Relaxed surfaces of K3CrGaN4 (Pnna)

Miller indices refer to the conventional cell with roughly a = 6.3 Å, b = 9.9 Å, c = 10.2 Å. A slab's termination, or an adsorbate's site, needn't be the most stable one. Unless it was free, the lattice is the bulk crystal's, which may come from another functional.

A (131) slab (16 Cr, 16 Ga, 48 K and 64 N atoms), relaxed in r2SCAN with the first 68 atoms held:
144
Lattice="11.9598 0 0 2.1513 18.7067 0 0 0 29.2287" pbc="T T F"
N 6.811 4.675 12.207
Cr 12.539 6.241 12.181
K 3.301 9.146 12.164
N 6.252 17.173 12.162
K 4.272 3.563 12.335
Cr 6.992 6.468 12.319
N 12.72 8.034 12.292
N 3.471 14.242 12.337
N 10.828 18.597 12.521
N 2.08 5.329 12.604
N 13.48 17.827 12.559
K 9.119 16.372 12.653
K 1.309 1.07 12.939
K 12.243 10.7 13.107
N 4.735 0.959 13.17
K 9.854 7.968 13.229
Ga 3.259 12.515 13.151
Ga 9.239 12.515 13.151
N 11.387 5.65 13.305
N 8.817 10.547 13.312
K 6.011 14.642 13.383
Cr 11.98 17.872 13.564
Cr 6.433 18.099 13.702
K 10.251 2.623 13.882
N 7.445 6.718 13.953
K 6.408 9.297 14.036
N 4.875 11.615 13.961
Ga 1.044 4.75 14.115
Ga 7.024 4.75 14.115
N 11.527 16.306 14.096
K 4.019 6.565 14.158
K 2.994 16.195 14.326
K 7.143 0.893 14.612
N 2.223 11.936 14.661
N 7.586 17.375 14.745
N 4.933 18.144 14.706
N 0.832 3.023 14.928
Cr 9.27 10.797 14.947
K 11.991 13.703 14.93
N 3.542 9.231 14.973
N 10.01 0.092 15.103
K 1.002 8.119 15.101
Cr 3.723 11.024 15.085
N 9.451 12.59 15.058
N 8.059 3.677 15.325
N 5.407 4.446 15.287
K 3.698 2.222 15.419
N 10.77 9.886 15.37
K 9.999 5.626 15.705
N 1.466 5.515 15.936
K 8.974 15.256 15.873
Ga 5.969 17.072 15.917
Ga 11.949 17.072 15.917
K 6.584 12.525 15.995
K 0.59 0.492 16.149
N 8.117 10.206 16.071
N 5.547 15.103 16.078
Cr 6.56 3.722 16.33
Cr 1.013 3.949 16.468
K 6.982 7.18 16.648
N 4.176 11.275 16.719
N 13.566 16.172 16.727
K 3.139 13.854 16.802
N 6.107 2.156 16.862
Ga 3.754 9.306 16.881
Ga 9.734 9.306 16.881
K 12.709 11.122 16.924
K 9.533 2.045 17.092
K 6.471 2.5 7.571
K 0.806 0.108 8.071
N 3.78 3.083 8.229
N 11.227 2.216 8.296
K 12.439 15.849 8.434
Ga 9.737 13.959 8.457
Ga 3.645 14.474 8.537
N 8.591 1.998 8.857
Cr 10.136 1.541 9.334
N 3.698 3.528 9.349
N 12.471 18.418 9.435
Cr 3.851 1.595 9.491
K 9.791 17.903 9.486
N 9.388 12.431 9.595
K 12.454 12.005 9.793
N 2.106 14.16 9.773
N 5.341 0.865 9.858
N 4.759 13.584 9.872
K 6.897 15.167 10.03
K 0.797 3.448 10.138
N 10.009 15.033 10.196
K 3.256 6.29 10.332
N 2.597 0.951 10.372
Ga 6.477 8.174 10.541
K 9.295 9.875 10.52
N 12.155 6.038 10.583
K 9.589 4.942 10.753
Cr 3.292 13.388 10.803
N 10.468 2.084 11.023
Cr 9.627 13.508 10.953
K 6.258 11.745 11.113
K 3.65 16.758 11.102
N 8.089 7.216 11.205
Ga 10.333 0.137 11.313
N 2.882 11.772 11.286
Ga 4.318 0.169 11.385
K 7.429 2.17 11.377
K 12.477 15.119 11.756
N 5.446 7.267 11.927
N 10.861 12.879 12.01
N 8.171 13.622 11.997
N 2.163 3.138 17.494
N 11.504 3.919 17.459
N 10.923 16.457 17.481
K 3.871 5.386 17.569
N 9.666 7.511 17.57
Cr 5.966 15.367 17.764
Cr 12.387 15.684 17.812
N 6.823 4.618 17.852
N 5.992 17.217 17.856
N 4.858 8.247 18.025
K 9.454 12.594 18.033
N 2.147 9.102 18.073
N 12.451 13.754 18.112
N 7.467 14.647 18.082
K 12.517 6.659 18.444
K 3.794 1.176 18.495
Ga 0.643 2.903 18.749
Ga 6.445 2.928 18.718
K 6.757 10.02 18.676
N 10.036 10.034 18.725
K 8.574 17.238 18.681
N 4.81 14.673 18.763
K 9.362 5.115 19.013
Cr 9.657 8.374 19.149
Cr 3.43 8.473 19.132
N 12.646 14.298 19.167
K 3.562 16.916 19.246
K 4.081 12.087 19.51
N 3.003 7.042 19.852
N 8.123 8.173 19.925
K 5.88 6.668 20.214
N 10.737 7.649 20.271
N 3.706 9.563 20.384
K 12.692 9.374 20.591
Ga 9.163 7.42 21.475

A (131) slab (16 Cr, 16 Ga, 48 K and 64 N atoms), relaxed in r2SCAN with the first 68 atoms held:
144
Lattice="11.9598 0 0 2.1513 18.7067 0 0 0 29.2287" pbc="T T F"
N 6.811 4.675 12.207
Cr 12.539 6.241 12.181
K 3.301 9.146 12.164
N 6.252 17.173 12.162
K 4.272 3.563 12.335
Cr 6.992 6.468 12.319
N 12.72 8.034 12.292
N 3.471 14.242 12.337
N 10.828 18.597 12.521
N 2.08 5.329 12.604
N 13.48 17.827 12.559
K 9.119 16.372 12.653
K 1.309 1.07 12.939
K 12.243 10.7 13.107
N 4.735 0.959 13.17
K 9.854 7.968 13.229
Ga 3.259 12.515 13.151
Ga 9.239 12.515 13.151
N 11.387 5.65 13.305
N 8.817 10.547 13.312
K 6.011 14.642 13.383
Cr 11.98 17.872 13.564
Cr 6.433 18.099 13.702
K 10.251 2.623 13.882
N 7.445 6.718 13.953
K 6.408 9.297 14.036
N 4.875 11.615 13.961
Ga 1.044 4.75 14.115
Ga 7.024 4.75 14.115
N 11.527 16.306 14.096
K 4.019 6.565 14.158
K 2.994 16.195 14.326
K 7.143 0.893 14.612
N 2.223 11.936 14.661
N 7.586 17.375 14.745
N 4.933 18.144 14.706
N 0.832 3.023 14.928
Cr 9.27 10.797 14.947
K 11.991 13.703 14.93
N 3.542 9.231 14.973
N 10.01 0.092 15.103
K 1.002 8.119 15.101
Cr 3.723 11.024 15.085
N 9.451 12.59 15.058
N 8.059 3.677 15.325
N 5.407 4.446 15.287
K 3.698 2.222 15.419
N 10.77 9.886 15.37
K 9.999 5.626 15.705
N 1.466 5.515 15.936
K 8.974 15.256 15.873
Ga 5.969 17.072 15.917
Ga 11.949 17.072 15.917
K 6.584 12.525 15.995
K 0.59 0.492 16.149
N 8.117 10.206 16.071
N 5.547 15.103 16.078
Cr 6.56 3.722 16.33
Cr 1.013 3.949 16.468
K 6.982 7.18 16.648
N 4.176 11.275 16.719
N 13.566 16.172 16.727
K 3.139 13.854 16.802
N 6.107 2.156 16.862
Ga 3.754 9.306 16.881
Ga 9.734 9.306 16.881
K 12.709 11.122 16.924
K 9.533 2.045 17.092
K 6.483 2.521 7.569
K 0.821 0.116 8.064
N 3.789 3.075 8.223
N 11.229 2.206 8.286
K 12.442 15.849 8.427
Ga 9.74 13.955 8.455
Ga 3.649 14.475 8.537
N 8.582 1.966 8.862
Cr 10.14 1.536 9.326
N 3.701 3.523 9.341
N 12.484 18.413 9.436
Cr 3.856 1.591 9.488
K 9.793 17.913 9.487
N 9.39 12.427 9.595
K 12.456 12.003 9.792
N 2.109 14.162 9.772
N 5.346 0.864 9.863
N 4.761 13.583 9.875
K 6.899 15.172 10.032
K 0.801 3.436 10.123
N 10.008 15.031 10.192
K 3.246 6.287 10.327
N 2.599 0.947 10.366
Ga 6.478 8.174 10.54
K 9.3 9.871 10.522
N 12.158 6.011 10.588
K 9.599 4.94 10.759
Cr 3.293 13.388 10.803
N 10.471 2.085 11.017
Cr 9.628 13.507 10.951
K 6.26 11.744 11.122
K 3.649 16.766 11.1
N 8.089 7.215 11.205
Ga 10.333 0.142 11.316
N 2.882 11.773 11.284
Ga 4.318 0.169 11.385
K 7.431 2.165 11.372
K 12.476 15.124 11.753
N 5.446 7.265 11.925
N 10.862 12.88 12.008
N 8.172 13.621 11.995
N 2.16 3.136 17.496
N 11.503 3.922 17.456
N 10.915 16.426 17.467
K 3.869 5.386 17.579
N 9.666 7.511 17.57
Cr 5.971 15.365 17.764
Cr 12.391 15.661 17.798
N 6.825 4.615 17.851
N 5.98 17.218 17.858
N 4.855 8.226 18.011
K 9.473 12.606 18.035
N 2.154 9.111 18.082
N 7.483 14.668 18.079
N 12.295 13.752 18.159
K 12.52 6.666 18.438
K 3.778 1.172 18.513
Ga 6.442 2.926 18.717
K 6.725 10.029 18.702
N 10.034 10.033 18.725
K 8.579 17.242 18.672
Ga 0.64 2.91 18.753
N 4.83 14.654 18.761
K 9.361 5.118 19.014
Cr 9.654 8.374 19.148
Cr 3.439 8.466 19.133
N 12.897 14.262 19.074
K 3.509 16.844 19.241
K 3.969 12.104 19.517
N 2.998 7.034 19.843
N 8.12 8.174 19.923
K 5.872 6.682 20.24
N 10.733 7.647 20.272
N 3.762 9.559 20.37
K 12.719 9.328 20.621
Ga 9.159 7.424 21.475

A (011) slab (8 Cr, 8 Ga, 24 K and 32 N atoms), relaxed in r2SCAN:
72
Lattice="6.2532 0 0 0 14.077 0 0 0 29.6201" pbc="T T F"
Ga 4.304 10.483 7.807
K 5.477 0.713 8.306
K 0.733 8.197 8.358
N 2.428 4.726 8.476
N 4.004 12.299 8.472
K 3.866 6.904 9.22
N 0.747 3.012 9.4
K 2.373 0.003 9.546
N 5.438 10.198 9.46
Cr 1.297 4.584 9.677
N 0.056 5.93 9.705
Cr 4.974 11.823 9.841
N 0.054 12.988 10.081
K 4.437 3.661 10.341
K 1.764 10.736 10.454
N 2.221 8.037 11.224
N 2.105 4.775 11.254
Ga 0.999 6.423 11.305
N 4.065 11.946 11.339
N 4.032 1.158 11.374
Ga 5.178 13.564 11.542
K 4.72 9.202 11.925
K 1.448 2.161 12.029
Cr 1.586 8.304 12.816
Cr 4.6 1.425 12.972
K 4.017 5.796 13.044
N 0.284 7.088 12.963
N 0.988 9.887 13.058
N 5.811 0.126 13.225
N 5.29 2.977 13.214
K 2.169 12.897 13.228
N 2.844 8.128 14.088
N 3.278 1.353 14.194
K 5.402 11.614 14.189
K 0.907 4.74 14.286
Ga 2.112 9.772 14.742
Ga 4.141 2.926 14.879
K 5.346 7.958 15.334
K 0.851 1.084 15.431
N 2.975 11.345 15.426
N 3.409 4.57 15.532
N 0.963 9.721 16.406
N 0.442 12.572 16.395
K 4.084 13.878 16.392
N 5.265 2.811 16.562
K 2.236 6.902 16.576
Cr 1.654 11.273 16.648
N 5.969 5.61 16.657
Cr 4.667 4.394 16.804
K 4.805 10.537 17.591
K 1.533 3.496 17.695
Ga 1.075 13.211 18.078
N 2.222 11.54 18.246
N 2.188 0.752 18.281
Ga 5.254 6.274 18.315
N 4.032 4.661 18.396
N 4.148 7.923 18.366
K 4.49 1.962 19.166
K 1.816 9.037 19.279
N 6.199 13.787 19.539
Cr 1.279 0.875 19.779
N 6.197 6.768 19.915
Cr 4.956 8.114 19.943
K 3.881 12.695 20.074
N 0.815 2.5 20.161
N 5.506 9.686 20.22
K 2.387 5.794 20.4
N 2.249 0.399 21.148
N 3.825 7.972 21.144
K 5.52 4.501 21.262
K 0.777 11.985 21.314
Ga 1.949 2.215 21.813

A (011) slab (8 Cr, 8 Ga, 24 K and 32 N atoms), relaxed in r2SCAN:
72
Lattice="6.2532 0 0 0 14.077 0 0 0 29.6201" pbc="T T F"
Ga 4.406 10.408 7.716
K 0.717 7.867 8.17
K 5.538 0.769 8.388
N 4.106 12.23 8.372
N 2.264 5.166 8.466
K 3.874 7.118 9.328
N 0.734 3.142 9.361
N 5.465 10.108 9.416
K 2.441 13.912 9.49
Cr 1.233 4.715 9.691
Cr 5.019 11.746 9.769
N 6.171 5.964 9.901
N 0.104 12.9 10.046
K 4.388 3.698 10.267
K 1.78 10.624 10.403
N 4.06 11.901 11.24
N 4.081 1.11 11.268
N 2.106 4.835 11.252
N 2.261 8.067 11.332
Ga 1.008 6.48 11.403
Ga 5.201 13.486 11.483
K 1.462 2.154 11.908
K 4.78 9.223 11.961
Cr 4.616 1.374 12.88
Cr 1.63 8.351 12.913
N 5.298 2.922 13.141
K 4.047 5.835 13.051
N 0.34 7.127 13.082
N 1.019 9.939 13.133
N 5.825 0.073 13.155
K 2.183 12.836 13.168
N 3.281 1.29 14.091
K 0.889 4.68 14.236
N 2.892 8.202 14.178
K 5.405 11.642 14.279
Ga 4.127 2.864 14.79
Ga 2.127 9.834 14.83
K 0.848 1.056 15.341
N 3.361 4.496 15.442
K 5.364 8.018 15.384
N 2.973 11.408 15.529
N 5.234 2.759 16.487
N 5.913 5.571 16.538
N 0.955 9.776 16.479
N 0.428 12.625 16.465
K 4.07 13.939 16.452
K 2.206 6.863 16.569
Cr 4.623 4.347 16.707
Cr 1.637 11.324 16.74
K 1.473 3.475 17.659
K 4.791 10.544 17.713
Ga 1.052 13.289 18.137
Ga 5.245 6.218 18.217
N 3.992 4.631 18.288
N 2.194 0.797 18.38
N 4.148 7.863 18.368
N 2.173 11.588 18.352
K 4.473 2.074 19.217
K 1.865 9 19.353
N 6.15 13.875 19.574
N 0.082 6.734 19.719
Cr 1.234 0.951 19.851
Cr 5.02 7.983 19.929
K 3.813 12.863 20.13
N 0.789 2.59 20.205
K 2.379 5.58 20.292
N 5.519 9.556 20.259
N 2.148 0.468 21.248
N 3.989 7.532 21.154
K 0.716 11.929 21.232
K 5.536 4.83 21.45
Ga 1.847 2.29 21.905

A (031) slab (16 Cr, 16 Ga, 48 K and 64 N atoms), relaxed in r2SCAN with the first 54 atoms held:
144
Lattice="6.2532 0 0 0 32.0878 0 0 0 29.4938" pbc="T T F"
Cr 1.563 2.218 12.357
Cr 4.69 18.261 12.357
N 4.021 6.078 12.462
N 2.232 22.122 12.462
N 2.825 13.606 12.958
N 3.429 29.65 12.958
N 0.894 11.638 13.13
N 5.359 27.682 13.13
Ga 5.164 7.568 13.205
Ga 1.089 23.612 13.205
N 0.894 3.499 13.28
N 5.359 19.543 13.28
N 2.825 1.53 13.451
N 3.429 17.574 13.451
N 4.021 9.059 13.948
N 2.232 25.102 13.948
Cr 1.563 12.919 14.053
Cr 4.69 28.963 14.053
K 5.377 0.779 14.41
K 4.69 11.744 14.426
K 0.876 16.823 14.41
K 1.563 27.788 14.426
K 2.25 6.185 14.593
N 0.302 14.111 14.551
K 4.003 22.229 14.593
N 5.951 30.155 14.551
Ga 2.037 2.71 14.747
Ga 4.216 18.754 14.747
N 5.951 7.352 14.943
K 4.003 15.278 14.901
N 0.302 23.396 14.943
K 2.25 31.322 14.901
K 5.377 4.64 15.084
K 1.563 9.719 15.068
K 0.876 20.684 15.084
K 4.69 25.763 15.068
Cr 4.69 8.544 15.441
Cr 1.563 24.588 15.441
N 2.232 12.405 15.546
N 4.021 28.449 15.546
N 2.825 3.889 16.042
N 3.429 19.933 16.042
N 0.894 1.921 16.214
N 5.359 17.965 16.214
Ga 1.089 13.895 16.289
Ga 5.164 29.939 16.289
N 5.359 9.825 16.364
N 0.894 25.869 16.364
N 3.429 7.857 16.535
N 2.825 23.901 16.535
N 2.232 15.385 17.032
N 4.021 31.429 17.032
Cr 1.563 3.202 17.137
Cr 4.69 19.246 17.137
N 2.509 12.257 7.93
N 3.749 28.333 7.927
K 5.191 13.269 8.219
K 1.065 29.299 8.227
K 2.295 25.841 8.327
K 3.983 9.8 8.388
Ga 2.182 22.193 8.549
N 0.55 10.654 8.776
N 5.698 26.724 8.774
K 5.36 23.848 8.91
K 0.812 7.79 8.972
Cr 1.683 11.811 9.298
Cr 4.564 27.876 9.299
N 3.486 7.454 9.94
N 0.9 21.588 9.925
N 2.783 23.53 9.944
Ga 1.032 1.314 10.027
N 5.383 5.622 9.975
Ga 5.217 17.365 10.022
N 0.876 13.137 10.182
N 5.372 29.196 10.187
N 2.881 11.169 10.5
N 3.364 27.228 10.493
N 2.247 2.645 10.837
N 4.01 18.699 10.841
Cr 4.674 6.759 10.94
Cr 1.57 22.776 10.962
K 1.676 5.274 11.063
K 4.682 21.341 11.13
K 2.151 15.986 11.229
K 4.102 32.017 11.237
K 5.388 10.564 11.332
K 0.864 26.545 11.321
N 5.955 7.932 11.492
N 0.274 23.901 11.492
K 4.724 3.448 11.649
K 1.533 19.493 11.645
Ga 2.021 12.45 11.655
Ga 4.232 28.491 11.66
N 0.355 1.022 11.903
K 2.199 8.987 11.905
N 5.896 17.065 11.9
K 4.037 25.004 11.88
K 5.408 14.32 12.014
K 0.848 30.351 12.02
K 0.845 7.144 17.48
K 5.406 23.2 17.474
N 0.357 4.398 17.593
K 4.054 12.476 17.588
N 5.899 20.441 17.591
K 2.217 28.547 17.614
K 4.72 1.97 17.849
Ga 4.232 9.013 17.838
K 1.529 18.015 17.845
Ga 2.021 25.06 17.833
N 0.298 13.531 18.001
N 5.979 29.65 18.002
K 0.866 10.899 18.162
K 5.389 27.006 18.173
K 4.102 5.477 18.265
K 2.151 21.534 18.257
K 1.572 0.123 18.363
K 4.577 16.19 18.431
Cr 4.683 30.775 18.532
Cr 1.579 14.704 18.554
N 2.243 2.764 18.653
N 4.006 18.818 18.657
N 3.372 10.294 18.993
N 2.889 26.323 19
N 5.377 8.326 19.312
N 0.881 24.355 19.307
Ga 1.036 4.098 19.472
N 0.87 15.842 19.518
Ga 5.221 20.15 19.467
N 3.47 30.021 19.55
N 2.768 14.009 19.554
N 5.353 31.963 19.569
Cr 4.57 9.652 20.196
Cr 1.689 25.675 20.194
K 5.441 13.673 20.522
K 0.893 29.704 20.584
N 5.703 10.809 20.717
N 0.556 26.827 20.72
Ga 4.071 31.359 20.944
K 2.27 11.663 21.106
K 3.958 27.71 21.167
K 1.063 8.194 21.275
K 5.188 24.252 21.267
N 3.744 9.206 21.564
N 2.505 25.218 21.567

A (131) slab (16 Cr, 16 Ga, 48 K and 64 N atoms), relaxed in r2SCAN with the first 56 atoms held:
144
Lattice="11.9598 0 0 2.1513 18.7067 0 0 0 26.7988" pbc="T T F"
K 9.999 10.663 11.323
K 6.823 1.587 11.491
Ga 3.818 3.402 11.535
Ga 9.798 3.402 11.535
N 1.466 10.552 11.553
K 6.584 17.562 11.613
N 3.396 1.434 11.696
N 8.117 15.243 11.688
K 12.55 5.529 11.767
Cr 6.56 8.759 11.948
Cr 12.972 8.986 12.085
N 11.414 2.502 12.344
K 6.982 12.217 12.266
N 4.176 16.312 12.337
K 0.988 0.184 12.42
N 6.107 7.193 12.48
Ga 3.754 14.343 12.498
Ga 9.734 14.343 12.498
K 12.709 16.159 12.542
K 9.533 7.082 12.71
N 8.762 2.823 13.045
K 3.874 10.487 12.996
N 2.165 8.262 13.128
N 11.472 9.031 13.09
Cr 3.849 1.684 13.331
K 6.57 4.59 13.314
N 9.522 12.617 13.312
N 10.081 0.118 13.357
N 4.03 3.477 13.442
Cr 10.262 1.911 13.468
N 6.741 9.686 13.487
K 9.692 17.713 13.485
N 4.79 13.271 13.709
N 2.137 14.04 13.67
N 5.349 0.772 13.754
K 12.388 11.816 13.803
K 6.729 15.22 14.089
K 3.553 6.143 14.257
Ga 6.528 7.959 14.301
Ga 12.508 7.959 14.301
N 10.156 15.109 14.319
K 1.164 3.412 14.379
N 2.697 1.093 14.454
N 12.086 5.99 14.462
K 9.28 10.085 14.533
Cr 3.29 13.316 14.714
Cr 9.703 13.543 14.851
K 3.712 16.774 15.032
N 10.715 2.162 15.103
N 8.145 7.059 15.11
K 9.678 4.74 15.186
N 2.837 11.75 15.246
Ga 4.313 0.193 15.264
Ga 10.293 0.193 15.264
K 7.288 2.009 15.308
K 6.263 11.639 15.476
N 12.404 13.138 7.773
N 4.012 3.317 7.946
K 3.015 14.009 7.938
K 7.062 3.049 8.02
Cr 12.508 11.524 7.953
N 8.832 5.159 8.256
K 1.723 6.173 8.322
N 11.319 4.837 8.497
N 2.071 10.96 8.479
N 4.521 5.792 8.649
K 9.473 12.962 8.58
K 11.838 15.744 8.602
K 3.809 0.744 8.812
N 8.911 15.663 8.933
Ga 8.945 17.632 8.851
Ga 3.13 17.679 8.905
N 11.348 10.852 8.981
Cr 4.17 4.299 9.289
Cr 9.902 4.446 9.316
K 10.219 7.632 9.318
N 7.106 11.774 9.357
K 0.738 2.628 9.471
K 6.49 14.53 9.499
N 4.766 16.755 9.558
N 9.594 2.744 9.668
Ga 12.985 9.865 9.753
K 4.311 11.558 9.763
K 6.959 6.179 9.939
Ga 7.139 10.092 9.922
N 2.681 4.397 10.342
N 2.12 16.706 10.256
N 5.434 3.677 10.366
K 9.897 0.146 10.504
N 12.804 8.106 10.485
N 3.668 14.203 10.571
Cr 9.329 15.851 10.606
Cr 3.698 16.001 10.693
N 9.507 17.602 10.748
K 13.001 13.244 10.84
N 9.921 5.23 10.932
K 3.699 7.365 10.876
N 8.066 8.771 10.911
N 5.422 9.509 10.95
N 10.805 14.917 11.011
N 5.457 7.385 15.788
N 10.84 12.793 15.849
N 8.197 13.531 15.888
K 12.563 14.937 15.923
N 6.341 17.072 15.867
K 3.261 9.058 15.959
N 6.755 4.7 16.051
Cr 12.564 6.301 16.106
Cr 6.934 6.451 16.193
N 12.595 8.099 16.228
K 4.214 3.449 16.294
N 3.458 14.196 16.314
N 10.828 18.625 16.433
N 2.182 5.596 16.543
N 13.582 17.905 16.457
Ga 9.124 12.21 16.877
K 9.304 16.123 16.86
K 11.951 10.744 17.036
Ga 3.277 12.437 17.045
N 4.517 0.851 17.13
N 11.497 5.548 17.241
K 1.413 0.968 17.328
K 9.772 7.772 17.3
N 9.156 10.528 17.442
K 6.043 14.67 17.481
Cr 6.361 17.856 17.483
Cr 12.092 18.003 17.51
N 4.915 11.45 17.818
Ga 1.173 4.623 17.894
Ga 7.317 4.67 17.948
N 7.351 6.639 17.865
K 10.302 2.852 17.987
K 4.424 6.559 18.197
K 6.79 9.341 18.219
N 11.741 16.51 18.15
N 2.232 11.342 18.32
N 4.944 17.465 18.302
K 2.579 16.129 18.477
N 7.431 17.143 18.543
K 7.049 0.547 18.779
Cr 3.755 10.778 18.846
N 10.099 0.278 18.853
K 1.288 8.293 18.861
N 3.859 9.165 19.026

A (131) slab (16 Cr, 16 Ga, 48 K and 64 N atoms), relaxed in r2SCAN with the first 56 atoms held:
144
Lattice="11.9598 0 0 2.1513 18.7067 0 0 0 26.7988" pbc="T T F"
K 9.999 10.663 11.323
K 6.823 1.587 11.491
Ga 3.818 3.402 11.535
Ga 9.798 3.402 11.535
N 1.466 10.552 11.553
K 6.584 17.562 11.613
N 3.396 1.434 11.696
N 8.117 15.243 11.688
K 12.55 5.529 11.767
Cr 6.56 8.759 11.948
Cr 12.972 8.986 12.085
N 11.414 2.502 12.344
K 6.982 12.217 12.266
N 4.176 16.312 12.337
K 0.988 0.184 12.42
N 6.107 7.193 12.48
Ga 3.754 14.343 12.498
Ga 9.734 14.343 12.498
K 12.709 16.159 12.542
K 9.533 7.082 12.71
N 8.762 2.823 13.045
K 3.874 10.487 12.996
N 2.165 8.262 13.128
N 11.472 9.031 13.09
Cr 3.849 1.684 13.331
K 6.57 4.59 13.314
N 9.522 12.617 13.312
N 10.081 0.118 13.357
N 4.03 3.477 13.442
Cr 10.262 1.911 13.468
N 6.741 9.686 13.487
K 9.692 17.713 13.485
N 4.79 13.271 13.709
N 2.137 14.04 13.67
N 5.349 0.772 13.754
K 12.388 11.816 13.803
K 6.729 15.22 14.089
K 3.553 6.143 14.257
Ga 6.528 7.959 14.301
Ga 12.508 7.959 14.301
N 10.156 15.109 14.319
K 1.164 3.412 14.379
N 2.697 1.093 14.454
N 12.086 5.99 14.462
K 9.28 10.085 14.533
Cr 3.29 13.316 14.714
Cr 9.703 13.543 14.851
K 3.712 16.774 15.032
N 10.715 2.162 15.103
N 8.145 7.059 15.11
K 9.678 4.74 15.186
N 2.837 11.75 15.246
Ga 4.313 0.193 15.264
Ga 10.293 0.193 15.264
K 7.288 2.009 15.308
K 6.263 11.639 15.476
N 12.375 13.136 7.777
K 2.998 13.963 7.929
K 7.05 3.069 8.021
N 3.946 3.291 7.975
Cr 12.494 11.523 7.959
N 8.8 5.16 8.283
K 1.72 6.177 8.309
N 2.063 10.968 8.483
N 11.363 4.799 8.56
K 9.471 12.95 8.564
K 11.84 15.737 8.593
N 4.51 5.796 8.655
K 3.808 0.724 8.801
Ga 8.947 17.628 8.846
N 8.912 15.66 8.932
Ga 3.126 17.672 8.9
N 11.332 10.827 8.974
Cr 4.154 4.304 9.289
Cr 9.899 4.45 9.306
K 10.217 7.64 9.309
N 7.1 11.776 9.357
K 0.775 2.637 9.491
K 6.485 14.53 9.492
N 4.764 16.755 9.558
N 9.569 2.744 9.672
Ga 12.976 9.864 9.751
K 4.298 11.553 9.775
K 6.943 6.178 9.936
Ga 7.135 10.094 9.923
N 2.119 16.703 10.257
N 5.427 3.673 10.357
N 2.682 4.419 10.365
K 9.899 0.149 10.498
N 12.802 8.106 10.488
N 3.669 14.202 10.57
Cr 9.329 15.849 10.605
Cr 3.698 16 10.692
N 9.506 17.599 10.747
K 13.005 13.245 10.836
N 9.913 5.231 10.935
K 3.695 7.365 10.869
N 8.064 8.776 10.913
N 5.422 9.509 10.952
N 10.805 14.917 11.012
N 5.457 7.385 15.787
N 10.84 12.793 15.847
N 8.198 13.526 15.886
K 12.568 14.937 15.93
N 6.349 17.071 15.864
K 3.257 9.057 15.963
N 6.756 4.703 16.052
Cr 12.565 6.303 16.107
Cr 6.933 6.453 16.194
N 12.593 8.1 16.229
K 4.212 3.447 16.301
N 3.46 14.196 16.31
N 13.58 17.884 16.434
N 10.835 18.629 16.442
N 2.183 5.599 16.542
Ga 9.127 12.208 16.876
K 9.319 16.125 16.863
K 11.965 10.75 17.024
Ga 3.286 12.438 17.048
N 4.542 0.852 17.127
N 11.498 5.547 17.241
K 1.376 0.958 17.308
K 9.777 7.772 17.307
N 9.162 10.526 17.442
K 6.045 14.662 17.49
Cr 6.363 17.852 17.493
Cr 12.108 17.998 17.51
N 4.93 11.475 17.825
Ga 1.177 4.63 17.899
N 7.35 6.643 17.866
K 10.303 2.871 17.998
Ga 7.315 4.674 17.953
N 11.752 16.506 18.144
K 4.423 6.565 18.205
K 6.791 9.352 18.235
N 4.899 17.503 18.239
N 2.24 11.334 18.316
K 2.583 16.126 18.49
N 7.463 17.143 18.515
N 10.165 0.305 18.824
K 7.061 0.526 18.778
Cr 3.768 10.78 18.84
K 1.305 8.339 18.87
N 3.887 9.166 19.022
